Relaxed structures from a DFT study of Cd on Si's site in SiO2 (P3221)

They can include metastable forms and reference structures, such as a clean host or a free molecule. Learned potentials proposed many of the starting structures, and made any amorphous part.

A periodic cell (CdO96Si47), relaxed in HSE06:
144
Lattice="-12.4556 4.3147 0 -2.4911 -12.9442 0 7.4733 4.3147 10.9336" pbc="T T T"
Si -8.619 2.287 0
Si -5.987 -10.712 0.075
Si -8.997 -6.486 0.103
O -7.137 2.463 0.634
O -4.476 -10.527 0.662
O -10.528 -6.636 0.703
O -9.839 -1.825 0.721
O -4.81 -1.78 0.745
O -12.223 2.45 0.721
O -5.276 -6.732 0.805
O -2.661 -6.232 0.875
O -12.462 -2.332 0.858
O -7.321 -2.565 1.026
O -2.302 -2.568 1.005
O -9.668 1.921 1.178
O -4.588 1.868 1.223
O -7.894 -6.261 1.251
O -13.141 -6.094 1.443
O -1.782 -11.354 1.455
Si -3.379 -10.845 1.819
Si -1.335 -6.479 1.751
Si -8.708 -2.263 1.79
Si -3.662 -2.216 1.794
Si -11.132 2.053 1.834
Si -6.087 2.082 1.803
Si -11.58 -6.584 1.949
Si -6.429 -6.539 1.904
O -9.223 -3.606 2.514
O -11.538 0.653 2.523
O -6.608 0.75 2.548
O -11.687 -8.011 2.644
O -1.431 -7.806 2.649
O -4.17 -3.5 2.619
O -1.444 0.785 2.571
O -6.54 -7.914 2.734
O -3.339 -9.586 2.801
O -1.15 -5.231 2.761
O -3.377 -0.998 2.815
O -11.11 -5.407 2.925
O -6.068 -5.314 2.883
O -8.482 -1.087 2.866
O -6.043 3.294 2.871
O 1.331 -1.138 2.994
Si -2.45 -8.544 3.641
Si -10.138 -4.319 3.63
Si -0.135 -4.288 3.576
Si -7.571 0.015 3.614
Si -2.463 0.069 3.598
Si -7.603 -8.64 3.708
Si -5.131 -4.262 3.663
Si -10.189 4.247 3.734
O -3.424 -7.453 4.299
O -1.005 -3.138 4.295
O -8.573 1.052 4.341
O -3.446 1.128 4.316
O -8.565 -7.542 4.384
O -11.068 -3.244 4.369
O -6.1 -3.22 4.42
O 1.37 1.078 4.417
O 0.684 -5.077 4.715
O -9.18 -5.026 4.704
O -6.621 -0.674 4.721
O -1.58 -0.634 4.749
O -1.641 -9.315 4.797
O -4.195 -4.995 4.752
O -9.273 3.542 4.846
O -4.277 3.548 4.849
Si -3.664 -6.349 5.445
Si -1.122 -2.011 5.438
Si 1.225 -6.391 5.467
Si -8.657 -6.344 5.459
Si -6.215 -2.026 5.498
Si -8.721 2.176 5.491
Si -3.712 2.193 5.496
Si 1.284 2.258 5.512
O -7.215 -6.033 6.104
O -7.265 2.488 6.102
O -2.3 -6.034 6.248
O -9.821 -1.755 6.17
O -4.777 -1.819 6.211
O 0.28 -1.798 6.194
O -2.324 2.527 6.247
O 2.725 2.499 6.178
O -4.769 -6.946 6.448
O -2.222 -2.442 6.536
O 0.167 -6.861 6.589
O 2.707 -2.624 6.645
O -7.317 -2.363 6.614
O -4.798 1.635 6.561
O 0.197 1.828 6.622
O -7.205 6.179 6.614
Si -6.159 -6.615 7.186
Si -3.658 -2.356 7.235
Si -6.232 1.987 7.234
Si -1.225 -6.556 7.337
Si -8.749 -2.148 7.322
Si -1.226 2.07 7.329
Si 3.815 2.1 7.296
Si 1.307 -2.242 7.363
O -4.267 4.966 7.79
O -4.009 -3.785 7.858
O -1.758 -7.92 8.01
O 3.278 -7.862 7.997
O -6.823 0.679 7.95
O -1.735 0.682 7.993
O 3.372 0.732 8.011
O 0.706 -3.497 8.169
O -6.066 3.152 8.335
O -5.901 -5.575 8.368
O 3.733 -5.301 8.433
O 1.473 -1.012 8.392
O 3.907 3.275 8.39
O -0.995 -5.454 8.492
O -3.57 -1.224 8.452
O -1.074 3.176 8.486
Si -5.026 -4.373 9.015
Si -5.067 4.237 8.972
Si 2.422 -8.638 9.113
Si 4.589 -4.105 9.133
Si -2.564 -0.103 9.105
Si 2.365 0.12 9.105
Si -0.167 4.331 9.154
Si -0.098 -4.36 9.266
O -5.96 -3.239 9.542
O 3.595 -2.893 9.572
O 1.393 1.257 9.704
O -5.935 5.266 9.847
O -3.979 3.481 9.894
O -1.138 5.396 9.858
O 1.514 -7.61 9.951
Cd -5.425 -1.329 10.025
O -3.57 0.846 9.955
O -1.114 -3.434 10.13
O -1.555 -0.848 10.106
O 5.897 3.504 10.103
O -4.069 -5.003 10.177
O 0.968 -5.06 10.261
O 3.219 -0.463 10.341
O 0.789 3.711 10.297
O 5.392 -4.499 10.43
Si -3.723 2.217 10.842
Si 3.493 -1.959 10.886
Si 6.321 2.167 10.886
Si 1.263 2.307 10.923

A periodic cell (CdO96Si47, charge -1, net moment 1 μB), relaxed in HSE06:
144
Lattice="-12.4556 4.3147 0 -2.4911 -12.9442 0 7.4733 4.3147 10.9336" pbc="T T T"
Si -3.631 -6.383 0.04
Si -11.113 -2.019 0.044
Si -8.677 2.221 0.019
Si -8.728 -6.307 0.16
O -12.203 -6.327 0.583
O -9.655 -1.713 0.631
O -4.597 -1.726 0.613
O -4.792 -10.409 0.698
O -12.196 2.521 0.659
O -7.265 2.516 0.734
O -7.261 -6.067 0.79
O -2.212 -6.114 0.76
O -7.098 -2.255 1.04
O -2.295 -11.153 1.083
O -4.741 -6.798 1.132
O -2.195 -2.554 1.091
O -9.751 1.74 1.123
O -4.776 1.772 1.125
O -12.138 -2.457 1.224
O -9.767 -6.819 1.272
Si -8.562 -2.265 1.725
Si -3.699 -10.849 1.801
Si -3.619 -2.244 1.784
Si -11.191 1.976 1.806
Si -6.191 2.051 1.841
Si -11.292 -6.803 1.861
Si -1.139 -6.553 1.897
Si -6.161 -6.547 1.853
O -8.881 -3.713 2.216
O -9.262 4.629 2.298
O 0.729 -3.717 2.439
O -1.597 -7.965 2.517
O -6.615 -7.935 2.542
O -4.181 -3.585 2.485
O -1.671 0.742 2.542
O -6.681 0.706 2.563
O -3.551 -9.665 2.883
O -8.527 -1.138 2.913
O -3.487 -1.103 2.917
O -6.017 3.219 2.941
O -5.998 -5.421 2.992
O -1.092 -5.423 3.048
O 1.331 -1.287 3.025
O -11.504 -5.926 3.133
Cd -10.551 -4.11 3.345
Si -7.569 -8.626 3.637
Si -2.545 -8.643 3.629
Si -5.062 -4.291 3.643
Si -7.621 -0.043 3.644
Si -2.609 0.034 3.642
Si -10.124 4.168 3.586
Si -0.159 -4.262 3.682
O -8.524 -7.51 4.314
O -3.422 -7.496 4.347
O -1.116 -3.091 4.266
O 1.422 0.981 4.294
O -3.585 1.129 4.309
O -5.991 -3.214 4.387
O -8.57 1.028 4.386
O 0.773 -7.309 4.619
O -1.697 -9.429 4.735
O -4.105 -4.985 4.741
O -9.167 3.55 4.737
O -6.654 -0.705 4.756
O -1.709 -0.613 4.812
O -4.167 3.64 4.785
O 0.78 -4.723 4.906
O -9.019 -4.931 5.021
Si -3.569 -6.33 5.445
Si 1.309 2.148 5.399
Si -8.572 -6.448 5.511
Si -6.183 -2.054 5.488
Si -1.224 -2.01 5.46
Si -8.715 2.198 5.48
Si -3.696 2.252 5.463
Si 1.164 -6.162 5.595
O -7.113 -6.313 6.145
O -2.165 -5.962 6.138
O -9.737 -1.754 6.093
O -4.785 -1.763 6.232
O 0.188 -1.771 6.195
O 2.699 2.411 6.17
O -7.297 2.49 6.196
O -2.277 2.47 6.189
O 0.217 1.692 6.514
O -4.785 1.778 6.549
O -4.598 -6.853 6.583
O 2.662 -2.558 6.601
O -7.272 -2.52 6.578
O -2.295 -2.506 6.564
O -7.215 6.138 6.581
O 0.322 -6.348 6.979
Si -8.715 -2.224 7.239
Si -6.033 -6.671 7.283
Si -3.691 -2.23 7.32
Si 1.248 -2.248 7.314
Si -1.159 2.032 7.275
Si 3.793 2.04 7.278
Si -6.19 2.056 7.282
Si -1.22 -6.351 7.39
O -1.704 -7.782 7.935
O 3.253 -7.89 7.976
O -4.168 -3.589 8.041
O -6.65 0.709 8.024
O 3.408 0.659 8.006
O -4.013 4.924 8.024
O 0.695 -3.552 8.076
O -1.651 0.73 8.086
O -5.987 -5.471 8.345
O -0.956 3.242 8.323
O 3.897 -5.381 8.364
O -3.524 -1.067 8.422
O 1.462 -1.073 8.402
O -6.011 3.244 8.359
O 3.91 3.222 8.367
O -1.329 -5.246 8.564
Si -0.052 4.36 9.047
Si 2.346 -8.616 9.09
Si -5.11 -4.354 9.103
Si -7.583 -0.028 9.112
Si 2.44 -0.012 9.111
Si -5.057 4.31 9.098
Si -0.236 -4.242 9.204
Si -2.616 0.03 9.178
O -5.993 5.461 9.727
O 1.406 -7.544 9.832
O -6.154 -3.332 9.776
O 1.539 1.123 9.806
O 3.974 -3.258 9.894
O -3.584 1.129 9.857
O -1.024 5.36 9.856
O -1.102 -3.138 9.968
O 1.021 3.688 10.04
O -4.192 -5.065 10.218
O 0.735 -5.025 10.232
O -6.626 -0.78 10.164
O 3.373 -0.726 10.217
O 5.785 3.621 10.194
O -1.73 -0.658 10.327
O -4.214 3.629 10.279
Si 1.444 2.36 10.841
Si 1.256 -6.377 10.932
Si -6.19 -2.155 10.883
Si 6.31 2.264 10.885

A periodic cell (CdO96Si47, charge -1, net moment 1 μB), relaxed in HSE06:
144
Lattice="-12.4556 4.3147 0 -2.4911 -12.9442 0 7.4733 4.3147 10.9336" pbc="T T T"
Si -6.228 -10.706 0.004
Si -13.627 -6.416 0.034
Si -11.131 -1.985 0.03
Si -8.669 2.201 0.024
Si -3.643 -6.395 0.057
Si -8.722 -6.315 0.13
O -4.592 -1.714 0.586
O -9.681 -1.609 0.602
O -4.806 -10.409 0.705
O -12.193 2.511 0.652
O -7.258 2.505 0.736
O -12.217 -6.2 0.765
O -7.255 -6.071 0.756
O -2.226 -6.11 0.774
O -7.113 -2.139 1.032
O -2.303 -11.125 1.112
O -2.196 -2.54 1.104
O -4.781 1.742 1.131
O -9.749 1.754 1.138
O -9.753 -6.843 1.242
O -4.749 -6.817 1.151
O -12.147 -2.431 1.217
Si -8.592 -2.207 1.674
Si -3.715 -10.83 1.817
Si -6.179 -6.547 1.847
Si -3.63 -2.23 1.773
Si -11.193 1.99 1.812
Si -6.196 2.029 1.847
Si -11.224 -6.783 1.935
Si -1.143 -6.539 1.905
O -8.927 -3.684 2.055
O -9.257 4.66 2.323
O -6.656 -7.922 2.543
O -1.604 -7.946 2.54
O 0.732 -3.696 2.464
O -4.211 -3.569 2.456
O -6.712 0.689 2.562
O -1.684 0.76 2.558
O -3.573 -9.639 2.894
O -8.569 -1.154 2.93
O -3.502 -1.093 2.911
O -6.016 3.19 2.949
O -6.024 -5.406 2.97
O 1.318 -1.251 3.014
O -1.095 -5.405 3.052
O -11.257 -5.971 3.282
Cd -10.44 -4.063 3.378
Si -7.585 -8.638 3.643
Si -2.567 -8.62 3.644
Si -5.092 -4.271 3.615
Si -7.661 -0.046 3.646
Si -2.626 0.04 3.645
Si -10.132 4.187 3.597
Si -0.17 -4.244 3.694
O -1.136 -3.078 4.272
O 1.431 1.023 4.291
O -3.614 1.12 4.317
O -8.554 -7.568 4.353
O -3.45 -7.482 4.37
O -6.017 -3.188 4.356
O -8.614 1.032 4.372
O 0.806 -7.267 4.566
O -1.708 -9.411 4.743
O -4.126 -4.954 4.708
O -6.698 -0.693 4.772
O -1.721 -0.603 4.814
O -9.197 3.552 4.753
O -4.154 3.64 4.774
O -8.994 -4.964 4.926
O 0.754 -4.701 4.932
Si -3.62 -6.293 5.441
Si 1.296 2.169 5.417
Si -8.658 -6.466 5.51
Si -6.214 -2.051 5.478
Si -1.243 -1.999 5.467
Si -8.743 2.192 5.481
Si -3.708 2.252 5.462
Si 1.149 -6.148 5.595
O -2.222 -5.922 6.146
O -9.767 -1.73 6.137
O -7.224 -6.211 6.186
O -4.819 -1.766 6.232
O 0.168 -1.772 6.209
O 2.671 2.437 6.206
O -7.317 2.459 6.184
O -2.287 2.468 6.181
O 0.198 1.691 6.514
O -4.688 -6.777 6.56
O 2.643 -2.56 6.61
O -7.304 -2.544 6.557
O -2.321 -2.483 6.569
O -4.797 1.793 6.556
O -7.268 6.03 6.582
O 0.27 -6.391 6.944
Si -6.111 -6.593 7.288
Si 1.225 -2.268 7.323
Si -8.725 -2.224 7.256
Si -3.72 -2.218 7.321
Si -1.181 2.02 7.271
Si 3.771 2.013 7.293
Si -6.208 2.062 7.28
Si -1.266 -6.358 7.372
O -1.783 -7.788 7.886
O 3.245 -7.893 7.984
O -4.176 -3.585 8.04
O 3.332 0.649 8.024
O -6.643 0.722 8.048
O -4.066 4.983 8.011
O 0.685 -3.595 8.057
O -1.679 0.709 8.062
O -0.99 3.217 8.336
O -6.05 3.275 8.331
O -6.034 -5.411 8.375
O 3.936 -5.398 8.389
O -3.573 -1.055 8.427
O 1.424 -1.113 8.436
O 3.934 3.191 8.385
O -1.339 -5.277 8.57
Si -0.07 4.341 9.029
Si 2.345 -8.624 9.098
Si -5.097 -4.338 9.129
Si -7.563 -0.028 9.139
Si 2.395 -0.038 9.138
Si -5.101 4.338 9.077
Si -0.245 -4.267 9.198
Si -2.638 0.03 9.171
O -6.036 5.478 9.726
O 1.396 -7.55 9.83
O -6.052 -3.287 9.877
O 3.971 -3.273 9.914
O -1.105 -3.146 9.94
O -3.576 1.144 9.864
O 1.492 1.082 9.857
O -1.021 5.32 9.886
O 1.061 3.675 9.959
O -4.165 -5.095 10.197
O 0.718 -5.04 10.241
O -6.594 -0.752 10.202
O 3.351 -0.745 10.229
O -4.257 3.641 10.246
O 5.791 3.644 10.216
O -1.741 -0.675 10.298
Si 1.443 2.374 10.824
Si 6.302 2.274 10.892

A periodic cell (CdO96Si47, charge -2), relaxed in HSE06:
144
Lattice="-12.4556 4.3147 0 -2.4911 -12.9442 0 7.4733 4.3147 10.9336" pbc="T T T"
Si -6.093 -10.66 0.011
Cd -13.568 -6.22 0.013
Si -1.211 -2.068 0.01
Si -8.552 -6.413 0.072
O -7.069 -6.106 0.644
O -2.264 -6.057 0.606
O -11.598 -5.814 0.616
O -4.676 -10.43 0.709
O -9.77 -1.811 0.736
O -4.782 -1.841 0.725
O -12.251 2.497 0.713
O -7.248 2.528 0.683
O -12.24 -2.573 1.109
O -7.271 -2.531 1.091
O -2.289 -2.504 1.138
O -9.738 1.8 1.089
O -4.731 1.877 1.097
O -4.653 -6.818 1.169
O -9.4 -6.915 1.347
O -2.262 -11.364 1.573
Si -1.24 -6.611 1.73
Si -6.097 -6.584 1.835
Si -10.929 -6.523 1.822
Si -8.674 -2.247 1.832
Si -11.155 2.066 1.805
Si -6.163 2.1 1.791
Si -3.704 -10.929 1.938
Si -3.72 -2.303 1.853
O -1.745 -7.96 2.444
O -11.652 -7.873 2.404
O -6.61 -7.947 2.529
O -11.62 0.688 2.511
O -6.616 0.725 2.504
O -4.173 -3.683 2.555
O -9.114 -3.601 2.573
O -2.028 0.771 2.593
O -1.068 -5.44 2.855
O -8.494 -1.065 2.918
O 1.438 -1.087 2.905
O -6.048 3.25 2.917
O -3.714 -9.693 3.023
O -6.04 -5.446 2.984
O -3.664 -1.192 3.02
O -10.812 -5.558 3.146
Si -10.082 4.388 3.523
Si -7.559 -8.637 3.637
Si -2.652 -8.639 3.592
Si -0.118 -4.362 3.583
Si -7.539 0.026 3.628
Si -9.96 -4.345 3.73
Si -5.118 -4.334 3.695
Si -2.761 -0.053 3.724
O -3.481 -7.447 4.288
O -1.032 -3.26 4.324
O -8.466 1.127 4.35
O 1.455 1.109 4.345
O -8.453 -7.53 4.389
O -10.922 -3.269 4.444
O -6.046 -3.212 4.378
O -3.709 0.93 4.579
O -9.122 3.673 4.616
O -1.693 -9.314 4.713
O 0.813 -5.077 4.69
O -6.586 -0.682 4.715
O -1.692 -0.745 4.718
O -4.146 3.538 4.718
O -8.936 -4.947 4.826
O -4.223 -5.016 4.852
Si -1.188 -2.095 5.431
Si 1.279 2.272 5.433
Si -8.65 2.353 5.387
Si -8.597 -6.369 5.498
Si -3.69 -6.403 5.481
Si 1.314 -6.382 5.49
Si -6.172 -2.037 5.49
Si -3.743 2.215 5.547
O -7.243 2.728 6.08
O -2.306 -6.1 6.245
O -4.759 -1.832 6.23
O 0.219 -1.787 6.154
O -2.314 2.457 6.247
O 2.678 2.547 6.188
O -7.199 -6.177 6.257
O -9.784 -1.707 6.267
O -4.753 -7.067 6.495
O -2.255 -2.58 6.526
O 2.725 -2.413 6.502
O 0.198 1.803 6.542
O -7.263 6.154 6.543
O 0.195 -6.848 6.551
O -7.305 -2.418 6.556
O -4.828 1.901 6.688
Si -6.117 -6.758 7.299
Si -1.191 -6.562 7.311
Si -3.657 -2.357 7.298
Si 1.32 -2.201 7.259
Si -1.194 2.019 7.325
Si -6.309 2.143 7.262
Si 3.781 2.099 7.272
Si -8.675 -2.173 7.364
O -6.963 0.779 7.761
O -4.059 -3.78 7.915
O -1.658 -7.926 8.03
O 3.299 -7.892 8
O 0.85 -3.565 7.979
O 3.333 0.739 8.015
O -4.217 4.835 7.956
O -1.616 0.647 8.056
O -5.821 -5.707 8.442
O -0.98 -5.404 8.408
O -3.446 -1.206 8.412
O 1.448 -1.034 8.367
O -1.026 3.199 8.423
O 3.921 3.264 8.375
O 3.877 -5.369 8.508
O -6.205 3.21 8.472
Si -5.12 -4.36 9.031
Si 2.384 -8.606 9.11
Si -0.041 -4.298 9.111
Si 4.727 -4.1 9.098
Si 2.352 0.071 9.113
Si -5.159 4.244 9.128
Si -0.128 4.337 9.131
Si -2.554 -0.097 9.163
O -6.203 -3.312 9.382
O 3.665 -2.942 9.596
O 1.382 1.203 9.734
O 1.442 -7.532 9.847
O -3.486 1.038 9.818
O -6.032 5.394 9.841
O -1.074 5.454 9.794
O -0.991 -3.247 9.868
O 0.932 -4.991 10.189
O -4.174 -4.941 10.247
O -4.208 3.527 10.21
O 5.775 3.585 10.209
O -1.585 -0.752 10.274
O 3.204 -0.541 10.339
O -6.766 -0.033 10.288
O 0.792 3.68 10.287
Si 3.75 -1.973 10.883
Si -3.698 2.175 10.93
Si 1.27 2.281 10.928
Si -1.211 6.628 10.908

A periodic cell (CdO96Si47), relaxed in DD-r2SCAN (41.7% exact exchange):
144
Lattice="-12.2604 4.2471 0 -2.4521 -12.7414 0 7.3562 4.2471 10.7833" pbc="T T T"
Si -8.487 2.292 0.005
Si -5.912 -10.515 0.071
Si -8.875 -6.345 0.1
O -4.408 -10.359 0.633
O -7.006 2.465 0.609
O -10.398 -6.476 0.685
O -9.621 -1.801 0.676
O -4.678 -1.732 0.69
O -11.979 2.424 0.693
O -5.167 -6.608 0.824
O -2.578 -6.08 0.824
O -12.216 -2.302 0.899
O -7.142 -2.534 1.055
O -2.212 -2.524 1.053
O -7.778 -6.203 1.242
O -4.51 1.823 1.224
O -9.475 1.858 1.196
O -1.767 -11.21 1.418
O -12.96 -6.029 1.442
Si -1.309 -6.393 1.735
Si -3.344 -10.722 1.784
Si -8.546 -2.266 1.771
Si -3.601 -2.21 1.777
Si -10.937 1.992 1.822
Si -6.002 2.026 1.781
Si -11.42 -6.498 1.937
Si -6.331 -6.48 1.898
O -9.094 -3.615 2.431
O -4.15 -3.513 2.516
O -11.381 0.596 2.46
O -6.55 0.684 2.458
O -1.469 0.699 2.483
O -11.503 -7.934 2.582
O -1.463 -7.737 2.566
O -6.442 -7.874 2.669
O -3.31 -9.524 2.823
O -1.149 -5.206 2.799
O -10.965 -5.362 2.947
O -6.011 -5.298 2.922
O -8.369 -1.139 2.89
O -3.379 -1.046 2.855
O -5.977 3.179 2.895
O 1.318 -1.173 3.006
Si -0.153 -4.217 3.548
Si -2.45 -8.429 3.595
Si -10 -4.248 3.586
Si -5.073 -4.21 3.619
Si -7.475 0.001 3.571
Si -2.468 0.059 3.559
Si -7.507 -8.521 3.674
Si -10.022 4.168 3.701
O -3.416 -7.325 4.216
O -1.011 -3.036 4.197
O -3.426 1.155 4.226
O -8.438 -7.369 4.275
O -10.903 -3.122 4.255
O -6.009 -3.13 4.334
O -8.46 1.061 4.259
O 1.361 1.096 4.331
O -9.058 -4.893 4.695
O -4.124 -4.881 4.719
O 0.664 -4.929 4.722
O -6.518 -0.617 4.696
O -1.59 -0.576 4.738
O -1.619 -9.124 4.767
O -9.106 3.521 4.83
O -4.25 3.528 4.859
Si 1.24 -6.255 5.398
Si -8.493 -6.216 5.383
Si -3.58 -6.232 5.373
Si -6.085 -1.969 5.433
Si -1.091 -1.952 5.368
Si -8.556 2.148 5.432
Si -3.635 2.179 5.438
Si 1.308 2.254 5.436
O -7.04 -5.93 5.981
O -7.092 2.402 6.017
O 2.762 2.486 6.047
O -2.183 -5.959 6.104
O -4.639 -1.788 6.104
O 0.328 -1.757 6.066
O -9.595 -1.719 6.05
O -2.218 2.499 6.11
O -4.625 -6.803 6.434
O 0.245 -6.759 6.545
O -2.127 -2.424 6.493
O -4.651 1.599 6.542
O 2.709 -2.583 6.594
O -7.141 -2.322 6.568
O 0.273 1.816 6.575
O -7.022 6.072 6.56
Si -6.041 -6.5 7.104
Si -1.169 -6.482 7.232
Si -3.569 -2.34 7.153
Si -8.581 -2.127 7.231
Si -6.097 1.922 7.174
Si -1.167 2.041 7.22
Si 3.791 2.048 7.191
Si 1.296 -2.218 7.262
O -4.201 4.879 7.665
O -3.952 -3.755 7.754
O -1.696 0.656 7.836
O 3.29 0.683 7.842
O -1.722 -7.842 7.867
O 3.221 -7.77 7.861
O -6.684 0.626 7.887
O 0.672 -3.476 8.015
O -5.863 -5.472 8.296
O 1.407 -1.016 8.311
O -5.973 3.085 8.266
O 3.852 3.173 8.32
O -1.005 -5.406 8.404
O 3.657 -5.237 8.352
O -3.49 -1.226 8.368
O -1.08 3.116 8.396
Si -4.995 -4.263 8.911
Si -5.006 4.205 8.858
Si 2.362 -8.485 8.998
Si 4.501 -4.049 9.046
Si -2.515 -0.074 8.97
Si 2.297 0.135 8.963
Si -0.181 4.282 9.027
Si -0.137 -4.281 9.135
O -5.885 -3.081 9.359
O 3.534 -2.813 9.425
O 1.356 1.297 9.527
O -5.876 5.267 9.664
O -1.124 5.392 9.667
O 1.442 -7.423 9.751
O -3.536 0.887 9.765
O -3.938 3.509 9.826
O -1.156 -3.322 9.929
Cd -5.29 -1.215 9.941
O -1.522 -0.75 10.014
O -4.082 -4.859 10.11
O 5.772 3.533 10.052
O 0.905 -4.918 10.173
O 3.143 -0.407 10.205
O 0.738 3.699 10.202
O 5.268 -4.422 10.353
Si 3.446 -1.889 10.733
Si -3.645 2.219 10.7
Si 6.235 2.18 10.756
Si 1.261 2.302 10.772

A periodic cell (CdO96Si47, charge -1, net moment 1 μB), relaxed in DD-r2SCAN (41.7% exact exchange):
144
Lattice="-12.2604 4.2471 0 -2.4521 -12.7414 0 7.3562 4.2471 10.7833" pbc="T T T"
Si -6.111 -10.498 0.006
Si -3.569 -6.255 0.041
Si -10.928 -1.967 0.048
Si -8.537 2.216 0.02
Si -8.59 -6.189 0.155
O -4.67 -10.239 0.649
O -11.979 -6.22 0.552
O -9.459 -1.7 0.59
O -4.487 -1.695 0.577
O -11.964 2.476 0.623
O -7.113 -5.978 0.736
O -2.138 -6.013 0.717
O -7.111 2.483 0.686
O -2.216 -10.993 1.113
O -2.125 -2.504 1.122
O -6.938 -2.258 1.071
O -9.557 1.705 1.145
O -4.628 -6.704 1.151
O -4.657 1.763 1.162
O -9.585 -6.721 1.284
O -11.909 -2.406 1.25
Si -8.412 -2.273 1.701
Si -3.633 -10.7 1.78
Si -11.108 -6.718 1.833
Si -6.06 -6.472 1.824
Si -3.561 -2.225 1.769
Si -11.003 1.925 1.787
Si -6.092 2.007 1.822
Si -1.114 -6.452 1.88
O -8.764 -3.712 2.154
O -9.137 4.528 2.249
O 0.704 -3.689 2.395
O -4.141 -3.566 2.424
O -6.545 -7.855 2.47
O -1.59 -7.858 2.467
O -6.608 0.657 2.487
O -1.684 0.693 2.473
O -3.518 -9.546 2.88
O -8.415 -1.176 2.9
O -3.48 -1.115 2.921
O -5.973 3.14 2.948
O -5.933 -5.379 2.982
O -1.117 -5.339 3.03
O 1.291 -1.294 3.011
O -11.348 -5.865 3.104
Cd -10.441 -4.039 3.275
Si -9.994 4.109 3.541
Si -7.493 -8.482 3.591
Si -2.532 -8.5 3.587
Si -5.021 -4.225 3.594
Si -0.191 -4.178 3.64
Si -7.539 -0.047 3.587
Si -2.612 0.041 3.597
O -8.415 -7.332 4.223
O -1.131 -2.992 4.181
O 1.354 0.991 4.209
O -3.567 1.161 4.221
O -3.405 -7.342 4.262
O -5.947 -3.129 4.284
O -8.477 1.047 4.28
O 0.723 -7.119 4.503
O -1.69 -9.243 4.711
O -4.078 -4.865 4.719
O -6.586 -0.651 4.726
O -9.045 3.538 4.705
O -1.723 -0.556 4.785
O -4.143 3.63 4.762
O 0.726 -4.591 4.884
O -8.896 -4.789 4.958
Si 1.294 2.131 5.328
Si -8.432 -6.302 5.431
Si -3.519 -6.208 5.379
Si -6.095 -2.003 5.409
Si -1.204 -1.944 5.39
Si -8.576 2.182 5.401
Si -3.636 2.25 5.393
Si 1.138 -6.031 5.517
O -6.969 -6.172 6.026
O -2.106 -5.867 6.036
O -9.571 -1.716 5.983
O -4.68 -1.743 6.104
O 0.218 -1.719 6.081
O -7.145 2.441 6.074
O 2.697 2.37 6.054
O -2.203 2.452 6.065
O -4.505 -6.745 6.533
O -7.141 -2.479 6.52
O -2.223 -2.462 6.515
O 2.651 -2.518 6.54
O 0.249 1.666 6.467
O -4.666 1.754 6.509
O -7.058 6.063 6.531
O 0.338 -6.279 6.901
Si -8.591 -2.208 7.141
Si -5.95 -6.583 7.185
Si -3.637 -2.221 7.218
Si 1.228 -2.226 7.214
Si -6.091 1.991 7.188
Si -1.143 1.982 7.177
Si 3.744 1.983 7.182
Si -1.198 -6.286 7.288
O 3.155 -7.809 7.826
O -1.697 -7.713 7.793
O -4.138 -3.585 7.883
O 0.646 -3.528 7.927
O -6.575 0.635 7.868
O 3.341 0.597 7.86
O -1.68 0.677 7.927
O -4.014 4.806 7.863
O -5.932 -5.435 8.289
O 3.791 -5.339 8.294
O -3.524 -1.094 8.346
O 1.412 -1.09 8.331
O -5.961 3.135 8.302
O -0.975 3.148 8.261
O 3.81 3.125 8.302
O -1.327 -5.215 8.474
Si -0.09 4.295 8.93
Si 2.273 -8.487 8.973
Si -5.067 -4.286 8.982
Si -7.504 -0.028 8.989
Si -2.622 0.024 9.049
Si 2.375 -0.004 8.989
Si -5.017 4.233 8.978
Si -0.266 -4.176 9.077
O -6.084 -3.228 9.606
O 1.493 1.168 9.614
O -5.936 5.395 9.579
O 1.349 -7.398 9.681
O 3.882 -3.146 9.704
O -3.568 1.14 9.699
O -1.052 5.334 9.672
O -1.129 -3.058 9.794
O 0.955 3.687 9.974
O -4.158 -4.932 10.125
O 0.703 -4.905 10.127
O -6.566 -0.721 10.081
O 3.284 -0.657 10.133
O 5.68 3.598 10.085
O -1.732 -0.613 10.206
O -4.155 3.613 10.166
Si -6.089 -2.096 10.742
Si 6.218 2.245 10.744
Si 1.427 2.348 10.698
